Relaxed structures from a DFT study of B on Si's site next to Bi on Si's site in Si (Fd-3m)

They can include metastable forms, forms that only their symmetry keeps from distorting, and reference structures, such as a clean host or a free molecule. Many lattices were held, and may come from another functional. Learned potentials proposed many of the starting structures, and made any amorphous part.

A supercell with the defect (1 B, 1 Bi and 62 Si atoms), relaxed in r2SCAN:
64
Lattice="10.8884 0 0 0 0 10.8885 0 -10.8885 0" pbc="T T T"
Si 6.033 -10.299 0.52
Bi 3.556 -1.889 0.528
Si 0.66 -10.169 0.669
Si 3.406 -7.491 0.678
Si 8.834 -7.498 0.673
Si 0.656 -4.788 0.7
Si 6.164 -4.784 0.669
Si 8.841 -2.038 0.678
Si 4.781 -8.885 1.983
Si 10.194 -8.832 2.037
Si 2.045 -6.137 2.04
Si 7.501 -6.139 2.037
Si 10.195 -3.399 2.04
Si 7.448 -0.663 1.983
Si 4.873 -3.508 2.146
Si 1.936 -0.572 2.146
Si 3.413 -10.171 3.423
Si 8.826 -10.21 3.38
Si 0.677 -7.489 3.407
Si 6.123 -7.507 3.38
Si 3.386 -4.79 3.429
Si 8.843 -4.768 3.407
Si 0.654 -2.058 3.429
Si 6.162 -2.031 3.423
Si 2.044 -8.835 4.778
Si 7.489 -8.844 4.754
Si 4.773 -6.139 4.777
Si 10.21 -6.123 4.763
Si 2.042 -3.402 4.775
Si 7.497 -3.4 4.778
Si 4.766 -0.678 4.762
Si 10.193 -0.671 4.777
Si 0.702 -10.214 6.147
Si 6.131 -10.202 6.123
Si 3.409 -7.501 6.138
Si 8.847 -7.485 6.125
Si 0.676 -4.768 6.13
Si 6.119 -4.742 6.147
Si 3.404 -2.04 6.128
Si 8.831 -2.035 6.138
Si 4.767 -8.859 7.497
Si 10.218 -8.845 7.484
Si 2.047 -6.139 7.473
Si 7.488 -6.115 7.484
Si 10.193 -3.397 7.473
Si 4.778 -3.343 7.523
Si 2.101 -0.666 7.523
Si 7.474 -0.677 7.497
Si 8.847 -10.201 8.84
Si 6.131 -7.485 8.84
Si 3.414 -4.784 8.81
Si 0.66 -2.03 8.81
Si 3.563 -10.301 8.938
Si 0.703 -7.506 8.85
Si 8.826 -4.741 8.851
Si 6.032 -1.881 8.938
B 4.948 -0.496 10.023
Si 1.938 -3.507 10.1
Si 2.101 -8.884 10.19
Si 7.475 -8.857 10.205
Si 4.768 -6.124 10.205
Si 10.196 -6.136 10.2
Si 7.448 -3.343 10.19
Si 10.208 -0.676 10.205

A supercell with the defect (1 B, 1 Bi and 62 Si atoms), relaxed in HSE06:
64
Lattice="10.8884 0 0 0 0 10.8885 0 -10.8885 0" pbc="T T T"
Si 6.03 -10.302 0.52
Bi 3.557 -1.888 0.527
Si 0.66 -10.17 0.669
Si 3.406 -7.492 0.678
Si 8.835 -7.498 0.673
Si 0.656 -4.788 0.7
Si 6.163 -4.784 0.669
Si 8.841 -2.039 0.679
Si 4.782 -8.885 1.982
Si 10.195 -8.832 2.037
Si 2.045 -6.137 2.039
Si 7.501 -6.138 2.037
Si 10.196 -3.399 2.04
Si 7.448 -0.663 1.982
Si 4.87 -3.503 2.141
Si 1.941 -0.574 2.141
Si 3.413 -10.171 3.422
Si 8.825 -10.21 3.38
Si 0.677 -7.489 3.408
Si 6.122 -7.507 3.379
Si 3.385 -4.789 3.428
Si 8.843 -4.768 3.408
Si 0.655 -2.058 3.428
Si 6.161 -2.031 3.422
Si 2.044 -8.835 4.778
Si 7.489 -8.844 4.754
Si 4.773 -6.139 4.776
Si 10.21 -6.123 4.763
Si 2.043 -3.401 4.775
Si 7.497 -3.4 4.778
Si 4.767 -0.677 4.763
Si 10.194 -0.67 4.776
Si 0.702 -10.214 6.147
Si 6.131 -10.202 6.124
Si 3.409 -7.502 6.138
Si 8.848 -7.485 6.125
Si 0.676 -4.768 6.13
Si 6.118 -4.742 6.147
Si 3.404 -2.04 6.129
Si 8.831 -2.035 6.138
Si 4.766 -8.86 7.499
Si 10.218 -8.845 7.483
Si 2.047 -6.139 7.472
Si 7.488 -6.114 7.483
Si 10.194 -3.397 7.472
Si 4.779 -3.343 7.523
Si 2.102 -0.665 7.523
Si 7.473 -0.678 7.498
Si 8.847 -10.201 8.84
Si 6.131 -7.486 8.84
Si 3.414 -4.784 8.811
Si 0.659 -2.03 8.811
Si 3.563 -10.303 8.941
Si 0.704 -7.507 8.851
Si 8.826 -4.741 8.851
Si 6.029 -1.882 8.941
B 4.943 -0.502 10.028
Si 1.942 -3.502 10.101
Si 2.102 -8.885 10.19
Si 7.474 -8.858 10.206
Si 4.768 -6.125 10.205
Si 10.197 -6.136 10.198
Si 7.448 -3.343 10.19
Si 10.208 -0.676 10.205

A supercell with the defect (1 B, 1 Bi and 62 Si atoms), relaxed in PBEsol:
64
Lattice="10.8884 0 0 0 0 10.8885 0 -10.8885 0" pbc="T T T"
Si 6.028 -10.305 0.515
Bi 3.562 -1.883 0.522
Si 0.661 -10.167 0.667
Si 3.406 -7.491 0.678
Si 8.834 -7.498 0.673
Si 0.655 -4.789 0.703
Si 6.166 -4.783 0.667
Si 8.842 -2.038 0.678
Si 4.784 -8.886 1.979
Si 10.194 -8.832 2.037
Si 2.044 -6.139 2.04
Si 7.501 -6.139 2.037
Si 10.193 -3.4 2.041
Si 7.446 -0.66 1.979
Si 4.873 -3.509 2.146
Si 1.936 -0.572 2.146
Si 3.415 -10.169 3.421
Si 8.824 -10.21 3.379
Si 0.676 -7.49 3.408
Si 6.123 -7.508 3.379
Si 3.383 -4.791 3.43
Si 8.842 -4.768 3.408
Si 0.654 -2.061 3.43
Si 6.164 -2.029 3.421
Si 2.043 -8.836 4.778
Si 7.488 -8.844 4.755
Si 4.774 -6.14 4.777
Si 10.209 -6.123 4.763
Si 2.042 -3.403 4.778
Si 7.496 -3.401 4.778
Si 4.767 -0.677 4.761
Si 10.193 -0.67 4.777
Si 0.704 -10.215 6.149
Si 6.13 -10.202 6.124
Si 3.409 -7.502 6.138
Si 8.848 -7.485 6.125
Si 0.675 -4.769 6.131
Si 6.118 -4.74 6.148
Si 3.405 -2.039 6.128
Si 8.83 -2.035 6.138
Si 4.764 -8.861 7.499
Si 10.219 -8.846 7.484
Si 2.047 -6.14 7.473
Si 7.488 -6.114 7.483
Si 10.193 -3.397 7.473
Si 4.781 -3.338 7.526
Si 2.106 -0.663 7.526
Si 7.472 -0.68 7.499
Si 8.846 -10.202 8.84
Si 6.131 -7.486 8.84
Si 3.416 -4.783 8.808
Si 0.661 -2.027 8.808
Si 3.568 -10.307 8.945
Si 0.705 -7.508 8.851
Si 8.825 -4.739 8.851
Si 6.026 -1.876 8.945
B 4.947 -0.497 10.025
Si 1.937 -3.507 10.099
Si 2.105 -8.886 10.188
Si 7.473 -8.859 10.207
Si 4.768 -6.123 10.204
Si 10.197 -6.136 10.197
Si 7.447 -3.339 10.188
Si 10.208 -0.676 10.205

A supercell with the defect (1 B, 1 Bi and 62 Si atoms), relaxed in RPBE:
64
Lattice="10.8884 0 0 0 0 10.8885 0 -10.8885 0" pbc="T T T"
Si 6.032 -10.301 0.518
Bi 3.561 -1.884 0.524
Si 0.66 -10.167 0.667
Si 3.406 -7.491 0.677
Si 8.835 -7.498 0.673
Si 0.654 -4.79 0.702
Si 6.165 -4.784 0.667
Si 8.841 -2.038 0.677
Si 4.783 -8.886 1.981
Si 10.194 -8.832 2.038
Si 2.044 -6.139 2.04
Si 7.5 -6.139 2.037
Si 10.193 -3.4 2.04
Si 7.447 -0.661 1.981
Si 4.875 -3.512 2.15
Si 1.932 -0.57 2.149
Si 3.414 -10.168 3.423
Si 8.825 -10.211 3.379
Si 0.676 -7.49 3.408
Si 6.122 -7.507 3.379
Si 3.383 -4.792 3.43
Si 8.842 -4.768 3.408
Si 0.653 -2.061 3.43
Si 6.164 -2.029 3.423
Si 2.043 -8.836 4.779
Si 7.489 -8.844 4.754
Si 4.774 -6.14 4.777
Si 10.209 -6.123 4.763
Si 2.042 -3.403 4.777
Si 7.497 -3.401 4.779
Si 4.766 -0.678 4.762
Si 10.193 -0.67 4.777
Si 0.703 -10.215 6.148
Si 6.131 -10.202 6.123
Si 3.409 -7.501 6.138
Si 8.847 -7.485 6.125
Si 0.675 -4.769 6.131
Si 6.118 -4.741 6.148
Si 3.405 -2.04 6.128
Si 8.831 -2.035 6.138
Si 4.765 -8.859 7.497
Si 10.218 -8.845 7.484
Si 2.046 -6.14 7.473
Si 7.488 -6.114 7.483
Si 10.193 -3.398 7.473
Si 4.78 -3.341 7.525
Si 2.104 -0.664 7.524
Si 7.473 -0.679 7.497
Si 8.847 -10.201 8.84
Si 6.131 -7.485 8.84
Si 3.415 -4.784 8.808
Si 0.66 -2.028 8.808
Si 3.565 -10.303 8.94
Si 0.704 -7.507 8.851
Si 8.825 -4.74 8.851
Si 6.03 -1.879 8.94
B 4.953 -0.492 10.02
Si 1.934 -3.51 10.098
Si 2.103 -8.886 10.188
Si 7.475 -8.857 10.207
Si 4.767 -6.124 10.205
Si 10.196 -6.136 10.198
Si 7.447 -3.341 10.188
Si 10.208 -0.676 10.205
